Relaxed structures from a DFT study of interstitial H at the inversion domain boundary of the type IDB* on (10-10) in ZnO (P63mc)

They can include metastable forms and reference structures, such as a clean host or a free molecule. Learned potentials proposed many of the starting structures, and made any amorphous part.

A guest at one site (HO144Zn144, charge +1), relaxed in r2SCAN:
289
Lattice="9.7068 0 0 0 10.4233 0 0 0 33.7427" pbc="T T T"
Zn 3.244 5.212 0.849
Zn 6.471 5.212 0.849
O 0.004 3.225 0.871
O 3.25 3.234 0.854
O 6.464 3.234 0.854
Zn 0.004 5.205 0.852
O 0.004 8.439 0.873
O 3.24 8.44 0.874
O 6.474 8.44 0.874
Zn 0.004 10.414 0.861
Zn 3.241 10.416 0.864
Zn 6.474 10.416 0.864
Zn 1.641 2.588 1.742
Zn 8.073 2.588 1.742
O 1.619 0.615 1.822
O 4.857 0.62 1.815
O 8.096 0.615 1.822
Zn 4.857 2.596 1.78
O 1.622 5.832 1.8
O 4.857 5.833 1.805
O 8.093 5.832 1.8
Zn 1.623 7.81 1.783
Zn 4.857 7.81 1.791
Zn 8.091 7.81 1.783
O 1.652 3.225 3.639
O 8.062 3.225 3.639
Zn 1.647 5.206 3.646
Zn 8.068 5.206 3.646
O 4.857 3.223 3.663
Zn 4.857 5.201 3.657
O 1.616 8.421 3.677
O 4.857 8.434 3.675
O 8.099 8.421 3.677
Zn 1.622 10.398 3.675
Zn 4.857 10.41 3.67
Zn 8.092 10.398 3.675
Zn 0.003 2.567 4.347
O 0.004 0.618 4.648
O 3.236 0.602 4.618
O 6.479 0.602 4.618
Zn 3.252 2.569 4.575
Zn 6.462 2.569 4.575
O 0.004 5.772 4.607
O 3.241 5.832 4.606
O 6.473 5.832 4.607
Zn 0.004 7.772 4.567
Zn 3.244 7.809 4.592
Zn 6.471 7.809 4.592
H 0.01 2.042 6.448
O 3.269 3.24 6.442
O 6.447 3.24 6.442
O 0.005 3.019 6.48
Zn 3.268 5.226 6.471
Zn 6.447 5.225 6.471
Zn 0.004 5.351 6.483
O 0.004 8.345 6.479
O 3.228 8.432 6.477
O 6.486 8.431 6.477
Zn 0.004 10.298 6.509
Zn 3.226 10.417 6.496
Zn 6.488 10.416 6.496
O 1.595 0.635 7.391
O 4.857 0.587 7.4
O 8.119 0.632 7.392
Zn 4.858 2.611 7.39
O 1.624 5.727 7.42
O 8.091 5.727 7.419
O 4.858 5.827 7.409
Zn 1.648 7.798 7.408
Zn 8.067 7.798 7.408
Zn 4.857 7.861 7.398
Zn 1.797 2.678 7.504
Zn 7.92 2.675 7.501
O 4.857 2.659 9.349
Zn 1.613 0.622 9.383
Zn 4.857 0.624 9.382
Zn 8.101 0.622 9.383
O 1.631 2.665 9.405
O 8.084 2.664 9.404
Zn 1.626 5.832 9.413
Zn 8.088 5.832 9.412
Zn 4.857 5.863 9.387
O 1.623 7.854 9.354
O 4.857 7.888 9.356
O 8.091 7.854 9.354
O 0.004 0.018 10.282
O 3.234 0.032 10.278
O 6.48 0.032 10.278
Zn 0.003 3.266 10.318
Zn 3.266 3.267 10.321
Zn 6.449 3.267 10.32
O 0.004 5.239 10.298
O 3.25 5.242 10.293
O 6.464 5.242 10.293
Zn 0.004 8.46 10.283
Zn 3.239 8.475 10.287
Zn 6.476 8.474 10.287
O 0.004 7.848 12.146
O 3.239 7.85 12.146
O 6.476 7.85 12.146
Zn 0.004 0.654 12.174
Zn 3.239 0.657 12.171
Zn 6.475 0.657 12.171
O 0.004 2.629 12.164
O 3.245 2.632 12.167
O 6.47 2.632 12.166
Zn 0.004 5.876 12.188
Zn 3.242 5.877 12.182
Zn 6.473 5.877 12.182
O 1.622 0.026 13.082
O 4.857 0.026 13.08
O 8.092 0.026 13.082
Zn 1.623 3.259 13.106
Zn 4.857 3.262 13.117
Zn 8.092 3.259 13.106
O 1.624 5.237 13.085
O 4.857 5.239 13.09
O 8.091 5.237 13.085
Zn 1.622 8.472 13.096
Zn 4.857 8.472 13.095
Zn 8.093 8.472 13.096
O 1.621 7.84 14.95
O 4.857 7.842 14.95
O 8.093 7.84 14.95
Zn 4.857 0.649 14.965
Zn 1.622 0.651 14.966
Zn 8.093 0.651 14.966
O 1.622 2.628 14.958
O 4.857 2.626 14.965
O 8.093 2.628 14.958
Zn 1.622 5.864 14.969
Zn 4.857 5.866 14.973
Zn 8.092 5.864 14.969
O 0.004 0.022 15.883
O 3.239 0.022 15.883
O 6.475 0.022 15.883
Zn 0.004 3.256 15.9
Zn 3.238 3.256 15.903
Zn 6.476 3.256 15.903
O 0.004 5.234 15.884
O 3.239 5.234 15.886
O 6.475 5.234 15.887
Zn 0.004 8.468 15.895
Zn 3.239 8.468 15.895
Zn 6.476 8.468 15.895
Zn 0.004 0.65 17.761
Zn 3.24 0.65 17.761
Zn 6.475 0.65 17.761
O 0.004 2.628 17.756
O 3.239 2.628 17.758
O 6.476 2.628 17.758
Zn 0.004 5.863 17.762
Zn 3.239 5.863 17.764
Zn 6.475 5.863 17.764
O 0.004 7.84 17.752
O 3.239 7.841 17.752
O 6.475 7.841 17.752
O 1.622 0.024 18.684
O 4.857 0.024 18.684
O 8.093 0.024 18.684
Zn 1.621 3.259 18.694
Zn 4.857 3.258 18.694
Zn 8.094 3.259 18.694
O 1.621 5.236 18.685
O 4.857 5.236 18.685
O 8.093 5.236 18.685
Zn 1.622 8.47 18.69
Zn 4.857 8.47 18.691
Zn 8.093 8.47 18.69
Zn 1.622 0.656 20.557
Zn 4.857 0.656 20.558
Zn 8.093 0.656 20.557
O 1.622 2.634 20.556
O 4.857 2.634 20.556
O 8.093 2.634 20.556
Zn 1.622 5.868 20.558
Zn 4.857 5.868 20.558
Zn 8.093 5.868 20.558
O 1.622 7.846 20.553
O 4.857 7.846 20.554
O 8.093 7.846 20.553
O 0.004 0.032 21.483
O 3.239 0.032 21.483
O 6.475 0.032 21.483
Zn 0.004 3.27 21.481
Zn 3.239 3.27 21.481
Zn 6.475 3.27 21.481
O 0.004 5.244 21.483
O 3.239 5.244 21.483
O 6.475 5.244 21.483
Zn 0.004 8.481 21.48
Zn 3.24 8.481 21.48
Zn 6.475 8.481 21.48
Zn 0.004 0.66 23.359
Zn 3.24 0.66 23.359
Zn 6.475 0.66 23.359
O 0.004 2.639 23.351
O 3.24 2.639 23.351
O 6.475 2.639 23.351
Zn 0.004 5.872 23.359
Zn 3.24 5.872 23.359
Zn 6.475 5.872 23.359
O 0.004 7.852 23.351
O 3.24 7.852 23.351
O 6.475 7.852 23.351
O 1.622 0.06 24.27
O 4.857 0.06 24.27
O 8.093 0.06 24.27
Zn 1.622 3.244 24.257
Zn 4.857 3.244 24.257
Zn 8.093 3.244 24.257
O 1.622 5.271 24.269
O 4.857 5.271 24.269
O 8.093 5.271 24.269
Zn 1.622 8.455 24.258
Zn 4.857 8.455 24.258
Zn 8.093 8.455 24.258
Zn 1.622 0.031 26.234
Zn 4.857 0.031 26.235
Zn 8.093 0.031 26.234
O 1.621 3.215 26.228
O 4.857 3.215 26.228
O 8.093 3.215 26.228
Zn 1.622 5.244 26.233
Zn 4.857 5.244 26.233
Zn 8.093 5.244 26.233
O 1.622 8.427 26.229
O 4.857 8.427 26.229
O 8.093 8.427 26.229
Zn 0.004 2.612 27.13
Zn 3.239 2.612 27.128
Zn 6.476 2.612 27.128
O 0.004 5.845 27.148
O 3.239 5.845 27.147
O 6.475 5.845 27.147
Zn 0.004 7.824 27.132
Zn 3.239 7.824 27.132
Zn 6.475 7.824 27.132
O 0.004 0.632 27.151
O 3.239 0.632 27.15
O 6.475 0.632 27.15
O 0.004 3.235 29.014
O 3.238 3.235 29.012
O 6.477 3.235 29.012
Zn 0.004 5.209 29.01
Zn 3.239 5.21 29.009
Zn 6.476 5.21 29.009
O 0.004 8.447 29.017
O 3.239 8.447 29.016
O 6.476 8.447 29.016
Zn 0.004 10.42 29.013
Zn 3.239 10.42 29.013
Zn 6.475 10.42 29.013
O 1.622 0.63 29.949
O 4.857 0.629 29.949
O 8.093 0.63 29.949
Zn 1.621 2.608 29.93
Zn 4.857 2.607 29.924
Zn 8.093 2.608 29.93
O 1.622 5.842 29.944
O 4.857 5.843 29.941
O 8.093 5.842 29.944
Zn 1.622 7.82 29.934
Zn 4.857 7.821 29.933
Zn 8.093 7.82 29.934
Zn 1.621 -0.001 31.805
Zn 4.857 0 31.805
Zn 8.093 -0.001 31.805
O 1.621 3.235 31.812
O 4.857 3.237 31.803
O 8.093 3.234 31.812
Zn 1.622 5.212 31.799
Zn 4.857 5.214 31.796
Zn 8.092 5.212 31.799
O 1.621 8.446 31.816
O 4.857 8.447 31.815
O 8.093 8.446 31.816
Zn 0.004 2.604 32.723
Zn 3.244 2.603 32.715
Zn 6.471 2.603 32.715
O 0.004 5.837 32.745
O 3.24 5.841 32.742
O 6.475 5.841 32.742
Zn 0.004 7.815 32.731
Zn 3.24 7.819 32.731
Zn 6.475 7.819 32.731
O 0.004 0.627 32.754
O 3.239 0.626 32.754
O 6.476 0.626 32.754

A guest at one site (HO144Zn144, charge +1), relaxed in r2SCAN:
289
Lattice="9.7068 0 0 0 10.4233 0 0 0 33.7427" pbc="T T T"
Zn 3.255 5.194 0.842
Zn 9.688 5.194 0.842
O 3.244 3.207 0.881
O 6.471 3.202 0.852
O 9.699 3.207 0.881
Zn 6.471 5.181 0.853
O 3.241 8.405 0.865
O 6.471 8.41 0.865
O 9.701 8.405 0.865
Zn 3.254 10.37 0.863
Zn 6.471 10.384 0.854
Zn 9.688 10.37 0.863
Zn 1.618 2.484 1.554
O 1.618 0.589 1.83
O 4.856 0.587 1.812
O 8.087 0.587 1.812
Zn 4.876 2.558 1.782
Zn 8.066 2.558 1.782
O 1.618 5.803 1.764
O 4.855 5.795 1.806
O 8.087 5.795 1.806
Zn 1.618 7.798 1.774
Zn 4.861 7.771 1.79
Zn 8.081 7.771 1.79
O 4.876 3.203 3.647
O 8.067 3.203 3.647
Zn 1.618 5.374 3.631
Zn 4.855 5.188 3.676
Zn 8.087 5.188 3.676
O 1.618 8.378 3.665
O 4.863 8.385 3.666
O 8.079 8.385 3.665
Zn 4.881 10.349 3.666
Zn 8.061 10.349 3.666
Zn 1.618 10.355 3.693
O 1.618 3.297 4.018
O 3.248 0.531 4.611
O 9.694 0.531 4.611
O 6.471 0.594 4.61
Zn 3.425 2.447 4.648
Zn 9.517 2.446 4.648
Zn 6.471 2.566 4.611
O 3.241 5.811 4.613
O 6.471 5.789 4.615
O 9.701 5.811 4.613
Zn 3.251 7.795 4.617
Zn 6.471 7.761 4.617
Zn 9.691 7.795 4.616
H 1.618 3.59 4.95
O 0.007 3.207 6.454
O 3.229 3.207 6.454
O 6.471 3.208 6.467
Zn 3.249 5.205 6.509
Zn 6.471 5.191 6.504
Zn 9.694 5.205 6.509
O 3.237 8.408 6.48
O 6.471 8.426 6.469
O 9.706 8.408 6.48
Zn 3.238 10.38 6.531
Zn 6.471 10.407 6.506
Zn 9.705 10.38 6.531
O 1.618 0.585 7.404
O 4.853 0.6 7.399
O 8.09 0.6 7.399
Zn 1.618 2.606 7.417
Zn 4.856 2.63 7.414
Zn 8.087 2.63 7.414
O 1.618 5.779 7.401
O 4.859 5.793 7.41
O 8.084 5.793 7.41
Zn 1.618 7.812 7.402
Zn 4.862 7.826 7.405
Zn 8.08 7.825 7.405
Zn 1.618 0.63 9.394
Zn 4.854 0.636 9.385
Zn 8.088 0.636 9.386
O 1.618 2.66 9.361
O 4.853 2.665 9.359
O 8.09 2.665 9.36
Zn 1.618 5.841 9.388
Zn 4.855 5.848 9.394
Zn 8.088 5.848 9.394
O 1.618 7.867 9.354
O 4.855 7.874 9.357
O 8.088 7.874 9.357
O 3.238 0.03 10.281
O 6.471 0.034 10.28
O 9.705 0.03 10.281
Zn 0 3.265 10.289
Zn 3.236 3.265 10.289
Zn 6.471 3.266 10.288
O 0 5.242 10.284
O 3.236 5.242 10.284
O 6.471 5.243 10.287
Zn 0.001 8.472 10.281
Zn 3.235 8.472 10.281
Zn 6.471 8.477 10.284
O 0 2.637 12.148
O 3.236 2.637 12.148
O 6.471 2.638 12.148
O 0 7.851 12.144
O 3.236 7.851 12.144
O 6.471 7.852 12.146
Zn -0.001 0.663 12.167
Zn 3.237 0.663 12.167
Zn 6.471 0.664 12.167
Zn 0.001 5.877 12.169
Zn 3.235 5.877 12.169
Zn 6.471 5.878 12.171
O 1.618 0.03 13.077
O 4.854 0.03 13.078
O 8.089 0.03 13.078
Zn 1.618 3.263 13.09
Zn 4.854 3.264 13.09
Zn 8.089 3.264 13.09
O 1.618 5.241 13.079
O 4.853 5.242 13.08
O 8.09 5.242 13.08
Zn 1.618 8.475 13.087
Zn 4.853 8.475 13.088
Zn 8.09 8.475 13.088
O 1.618 2.634 14.948
O 4.854 2.634 14.948
O 8.089 2.634 14.948
O 1.618 7.846 14.946
O 4.853 7.846 14.946
O 8.089 7.846 14.946
Zn 1.618 0.656 14.956
Zn 4.854 0.657 14.957
Zn 8.089 0.657 14.957
Zn 1.618 5.869 14.957
Zn 4.853 5.869 14.958
Zn 8.089 5.869 14.958
O 0 0.028 15.879
O 3.236 0.028 15.879
O 6.471 0.028 15.879
Zn 0 3.262 15.886
Zn 3.236 3.262 15.886
Zn 6.471 3.262 15.886
O 0 5.239 15.879
O 3.236 5.239 15.879
O 6.471 5.239 15.879
Zn 0 8.473 15.885
Zn 3.236 8.473 15.885
Zn 6.471 8.473 15.885
O 0 2.635 17.749
O 3.236 2.635 17.749
O 6.471 2.635 17.748
O 0 7.847 17.748
O 3.236 7.847 17.748
O 6.471 7.847 17.748
Zn 0 0.657 17.751
Zn 3.236 0.657 17.751
Zn 6.471 0.657 17.751
Zn 0 5.869 17.751
Zn 3.236 5.869 17.751
Zn 6.471 5.869 17.751
O 1.618 0.031 18.68
O 4.854 0.031 18.68
O 8.089 0.031 18.68
Zn 1.618 3.266 18.681
Zn 4.854 3.266 18.681
Zn 8.089 3.266 18.681
O 1.618 5.243 18.68
O 4.854 5.243 18.68
O 8.089 5.243 18.68
Zn 1.618 8.477 18.681
Zn 4.854 8.477 18.681
Zn 8.089 8.477 18.681
Zn 1.618 0.664 20.548
Zn 4.854 0.664 20.548
Zn 8.089 0.664 20.548
O 1.618 2.642 20.549
O 4.854 2.642 20.549
O 8.089 2.642 20.549
Zn 1.618 5.876 20.547
Zn 4.854 5.876 20.547
Zn 8.089 5.876 20.547
O 1.618 7.854 20.549
O 4.854 7.854 20.549
O 8.089 7.854 20.549
O 0 0.041 21.48
O 3.236 0.041 21.48
O 6.471 0.041 21.481
Zn 0 3.278 21.47
Zn 3.236 3.278 21.47
Zn 6.471 3.278 21.47
O 0 5.252 21.479
O 3.236 5.252 21.479
O 6.471 5.252 21.479
Zn 0 8.49 21.47
Zn 3.236 8.49 21.47
Zn 6.471 8.49 21.47
O 0 2.649 23.345
O 3.236 2.649 23.345
O 6.471 2.649 23.346
Zn 0 5.882 23.349
Zn 3.236 5.882 23.349
Zn 6.471 5.882 23.349
O 0 7.861 23.346
O 3.236 7.861 23.346
O 6.471 7.861 23.346
Zn 0 0.669 23.351
Zn 3.236 0.669 23.351
Zn 6.471 0.669 23.351
Zn 1.618 3.253 24.248
Zn 4.853 3.253 24.247
Zn 8.09 3.253 24.247
Zn 1.618 8.466 24.248
Zn 4.853 8.466 24.249
Zn 8.089 8.466 24.249
O 1.618 0.07 24.268
O 4.853 0.07 24.268
O 8.089 0.07 24.268
O 1.618 5.281 24.265
O 4.853 5.28 24.264
O 8.089 5.28 24.264
Zn 1.618 0.037 26.227
Zn 4.853 0.037 26.228
Zn 8.09 0.037 26.228
O 1.618 3.22 26.224
O 4.852 3.22 26.224
O 8.091 3.22 26.224
Zn 1.618 5.249 26.224
Zn 4.853 5.249 26.223
Zn 8.09 5.249 26.223
O 1.618 8.432 26.224
O 4.853 8.432 26.225
O 8.09 8.432 26.225
Zn 0.001 2.614 27.121
Zn 3.235 2.614 27.121
Zn 6.471 2.614 27.116
O 0 5.846 27.146
O 3.235 5.846 27.146
O 6.471 5.847 27.142
Zn 0.001 7.826 27.121
Zn 3.235 7.826 27.121
Zn 6.471 7.827 27.12
O 0.001 0.634 27.152
O 3.235 0.634 27.152
O 6.471 0.634 27.151
O 0.003 3.229 29.015
O 3.233 3.229 29.015
O 6.471 3.229 29.008
Zn 0 5.203 29
Zn 3.235 5.203 29
Zn 6.471 5.204 28.996
O 0.001 8.441 29.013
O 3.234 8.441 29.013
O 6.471 8.442 29.011
Zn 0.002 10.414 29.007
Zn 3.234 10.414 29.007
Zn 6.471 10.415 29.007
O 4.852 0.62 29.95
O 8.091 0.62 29.95
Zn 1.618 2.597 29.928
Zn 4.855 2.596 29.916
Zn 8.088 2.596 29.916
O 1.618 5.83 29.943
O 4.855 5.833 29.937
O 8.088 5.833 29.937
Zn 1.618 7.809 29.926
Zn 4.854 7.811 29.922
Zn 8.089 7.811 29.922
O 1.618 0.62 29.955
O 1.618 3.213 31.826
O 4.858 3.22 31.804
O 8.085 3.22 31.804
Zn 1.618 5.193 31.791
Zn 4.86 5.199 31.786
Zn 8.082 5.199 31.786
O 1.618 8.428 31.814
O 4.853 8.428 31.81
O 8.09 8.428 31.81
Zn 1.618 10.404 31.804
Zn 4.851 10.403 31.8
Zn 8.091 10.403 31.8
O 6.471 0.603 32.748
Zn 3.253 2.584 32.703
Zn 6.471 2.578 32.715
Zn 9.689 2.584 32.703
O 3.239 5.812 32.736
O 6.471 5.819 32.744
O 9.704 5.812 32.736
Zn 3.238 7.791 32.719
Zn 6.471 7.796 32.724
Zn 9.705 7.791 32.719
O 0.002 0.61 32.763
O 3.233 0.61 32.763

A guest at one site (HO144Zn144, charge +1), relaxed in r2SCAN:
289
Lattice="9.7068 0 0 0 10.4233 0 0 0 33.7427" pbc="T T T"
O 3.253 3.165 0.824
O 9.696 3.163 0.828
O 6.473 3.166 0.869
Zn 6.472 5.146 0.869
Zn 0.005 5.162 0.875
Zn 3.233 5.162 0.875
O 3.244 8.33 0.87
O 9.7 8.33 0.87
O 6.472 8.384 0.878
Zn 3.297 10.279 0.852
Zn 9.647 10.28 0.853
Zn 6.472 10.359 0.872
Zn 1.623 2.254 1.11
O 1.619 0.482 1.763
O 4.852 0.567 1.81
O 8.092 0.567 1.81
Zn 4.861 2.539 1.804
Zn 8.085 2.539 1.805
O 1.619 5.753 1.843
O 4.852 5.76 1.813
O 8.093 5.76 1.813
Zn 4.87 7.737 1.817
Zn 8.075 7.737 1.817
Zn 1.618 7.752 1.809
H 1.598 3.144 2.959
O 4.847 3.196 3.662
O 8.094 3.195 3.663
Zn 4.857 5.181 3.696
Zn 8.085 5.181 3.696
O 1.617 8.399 3.675
O 4.862 8.408 3.669
O 8.08 8.408 3.669
Zn 1.617 10.383 3.685
Zn 4.863 10.381 3.688
Zn 8.078 10.381 3.688
Zn 1.618 5.375 3.763
O 1.613 3.31 3.908
O 0.004 0.594 4.606
O 3.231 0.595 4.605
O 6.471 0.608 4.611
Zn 6.47 2.58 4.613
O 3.269 5.842 4.646
O 6.471 5.806 4.617
O 9.673 5.843 4.647
Zn 3.254 7.824 4.632
Zn 6.471 7.782 4.624
Zn 9.688 7.824 4.633
Zn 3.334 2.541 4.698
Zn 9.603 2.54 4.706
Zn 0 0.001 6.524
Zn 3.234 0.001 6.523
Zn 6.471 0.003 6.51
O 3.242 3.24 6.505
O 6.47 3.233 6.467
O 9.697 3.241 6.51
Zn 3.245 5.224 6.537
Zn 6.471 5.217 6.514
Zn 9.697 5.225 6.538
O 3.237 8.45 6.488
O 6.471 8.445 6.474
O 9.705 8.449 6.489
O 1.617 0.622 7.405
O 4.854 0.618 7.404
O 8.087 0.618 7.405
Zn 1.617 2.65 7.425
Zn 4.869 2.648 7.429
Zn 8.07 2.648 7.431
O 1.618 5.822 7.414
O 4.862 5.825 7.422
O 8.079 5.825 7.422
Zn 1.618 7.853 7.412
Zn 4.859 7.854 7.414
Zn 8.083 7.854 7.414
Zn 1.617 0.655 9.393
Zn 4.853 0.651 9.391
Zn 8.088 0.65 9.392
O 1.617 2.682 9.374
O 4.856 2.679 9.375
O 8.085 2.679 9.377
Zn 1.617 5.869 9.399
Zn 4.856 5.871 9.403
Zn 8.085 5.871 9.403
O 1.617 7.894 9.366
O 4.854 7.897 9.367
O 8.088 7.897 9.367
O 0 0.05 10.286
O 3.235 0.051 10.286
O 6.47 0.05 10.288
Zn 3.237 3.284 10.295
Zn 6.47 3.284 10.304
Zn 9.705 3.284 10.295
O 3.236 5.262 10.291
O 6.471 5.262 10.298
O 9.706 5.262 10.291
Zn 0 8.494 10.291
Zn 3.235 8.495 10.291
Zn 6.471 8.495 10.294
Zn 0 0.68 12.171
Zn 3.235 0.68 12.171
Zn 6.471 0.679 12.173
O -0.001 2.654 12.156
O 3.236 2.654 12.156
O 6.471 2.653 12.162
Zn 0 5.892 12.175
Zn 3.235 5.892 12.175
Zn 6.471 5.893 12.18
O 0 7.866 12.153
O 3.235 7.866 12.153
O 6.471 7.866 12.156
O 1.618 0.044 13.083
O 4.852 0.044 13.084
O 8.089 0.044 13.084
Zn 1.618 3.277 13.095
Zn 4.852 3.277 13.098
Zn 8.09 3.277 13.098
O 1.618 5.255 13.086
O 4.852 5.255 13.088
O 8.09 5.255 13.088
Zn 1.618 8.489 13.094
Zn 4.852 8.489 13.095
Zn 8.09 8.489 13.095
Zn 1.618 0.667 14.96
Zn 4.853 0.667 14.961
Zn 8.089 0.667 14.961
O 1.618 2.644 14.954
O 4.853 2.643 14.956
O 8.089 2.643 14.956
Zn 1.618 5.879 14.962
Zn 4.853 5.879 14.964
Zn 8.089 5.879 14.964
O 1.618 7.856 14.953
O 4.853 7.856 14.954
O 8.089 7.856 14.954
O 0 0.036 15.884
O 3.235 0.036 15.884
O 6.471 0.036 15.884
Zn 0 3.27 15.891
Zn 3.235 3.27 15.891
Zn 6.471 3.27 15.891
O 0 5.248 15.885
O 3.235 5.248 15.885
O 6.471 5.248 15.885
Zn 0 8.482 15.89
Zn 3.235 8.482 15.89
Zn 6.471 8.482 15.89
Zn 0 0.662 17.755
Zn 3.236 0.662 17.755
Zn 6.471 0.662 17.755
O 0 2.639 17.753
O 3.236 2.639 17.754
O 6.471 2.639 17.754
Zn 0 5.874 17.756
Zn 3.236 5.874 17.756
Zn 6.471 5.874 17.756
O 0 7.852 17.753
O 3.236 7.852 17.753
O 6.471 7.851 17.753
O 1.618 0.034 18.684
O 4.853 0.034 18.684
O 8.089 0.034 18.684
Zn 1.618 3.269 18.683
Zn 4.853 3.269 18.683
Zn 8.089 3.269 18.683
O 1.618 5.246 18.684
O 4.853 5.246 18.684
O 8.089 5.246 18.684
Zn 1.618 8.48 18.684
Zn 4.853 8.48 18.684
Zn 8.089 8.48 18.684
Zn 1.618 0.663 20.551
Zn 4.854 0.663 20.551
Zn 8.089 0.663 20.551
O 1.618 2.641 20.551
O 4.854 2.641 20.552
O 8.089 2.641 20.552
Zn 1.618 5.875 20.55
Zn 4.854 5.875 20.551
Zn 8.089 5.875 20.551
O 1.618 7.853 20.553
O 4.854 7.853 20.553
O 8.089 7.853 20.553
O 0 0.038 21.484
O 3.236 0.038 21.484
O 6.471 0.038 21.484
Zn 0.001 3.276 21.469
Zn 3.235 3.276 21.469
Zn 6.471 3.276 21.47
O 0 5.25 21.483
O 3.236 5.25 21.483
O 6.471 5.25 21.483
Zn 0 8.487 21.472
Zn 3.236 8.487 21.472
Zn 6.471 8.488 21.472
O 0.002 2.641 23.344
O 3.235 2.641 23.345
O 6.472 2.642 23.346
O 0.001 7.854 23.348
O 3.236 7.854 23.348
O 6.472 7.855 23.348
Zn 0.001 0.662 23.354
Zn 3.236 0.662 23.354
Zn 6.472 0.662 23.354
Zn 0.001 5.875 23.352
Zn 3.235 5.875 23.352
Zn 6.472 5.876 23.352
Zn 1.618 3.246 24.245
Zn 4.852 3.247 24.241
Zn 8.091 3.247 24.241
Zn 1.618 8.457 24.25
Zn 4.853 8.457 24.249
Zn 8.09 8.457 24.249
O 1.618 0.061 24.273
O 4.854 0.061 24.272
O 8.09 0.061 24.272
O 1.618 5.273 24.27
O 4.853 5.274 24.267
O 8.09 5.274 24.267
Zn 1.618 0.02 26.231
Zn 4.852 0.02 26.23
Zn 8.091 0.02 26.23
O 1.619 3.204 26.223
O 4.85 3.204 26.218
O 8.094 3.204 26.218
Zn 1.619 5.233 26.227
Zn 4.853 5.234 26.225
Zn 8.091 5.234 26.225
O 1.619 8.415 26.228
O 4.853 8.415 26.227
O 8.091 8.415 26.227
Zn 0.002 2.595 27.115
Zn 3.235 2.595 27.115
Zn 6.472 2.593 27.096
O 6.472 5.829 27.145
Zn 0.001 7.806 27.122
Zn 3.236 7.806 27.122
Zn 6.472 7.808 27.119
O 0.001 0.615 27.157
O 3.236 0.615 27.157
O 6.472 0.614 27.152
O 0.001 5.826 27.152
O 3.236 5.826 27.152
O 0.002 3.202 29.012
O 3.235 3.202 29.012
O 6.473 3.21 28.985
Zn 0 5.178 29.005
Zn 3.238 5.178 29.005
Zn 6.472 5.184 28.998
O 0.002 8.413 29.018
O 3.235 8.413 29.018
O 6.472 8.416 29.015
Zn 0.002 10.385 29.008
Zn 3.235 10.385 29.008
Zn 6.472 10.387 29.005
Zn 1.619 2.562 29.911
Zn 4.867 2.567 29.892
Zn 8.078 2.567 29.893
O 4.855 5.807 29.944
O 8.089 5.807 29.944
Zn 1.619 7.777 29.928
Zn 4.855 7.784 29.926
Zn 8.089 7.784 29.926
O 1.619 0.587 29.957
O 4.854 0.591 29.952
O 8.091 0.591 29.952
O 1.619 5.797 29.951
O 1.619 3.165 31.817
O 4.892 3.198 31.775
O 8.054 3.198 31.776
Zn 1.619 5.151 31.797
Zn 4.866 5.178 31.796
Zn 8.079 5.178 31.796
O 1.619 8.388 31.82
O 4.852 8.392 31.817
O 8.093 8.392 31.817
Zn 1.619 10.361 31.804
Zn 4.858 10.365 31.799
Zn 8.086 10.365 31.799
Zn 3.298 2.552 32.631
Zn 9.648 2.552 32.634
Zn 6.473 2.543 32.736
Zn 0 7.736 32.722
Zn 3.237 7.737 32.722
Zn 6.472 7.768 32.742
O 0.004 0.578 32.763
O 3.234 0.578 32.763
O 6.472 0.568 32.754
O 0.003 5.76 32.752
O 3.235 5.76 32.751
O 6.472 5.791 32.759
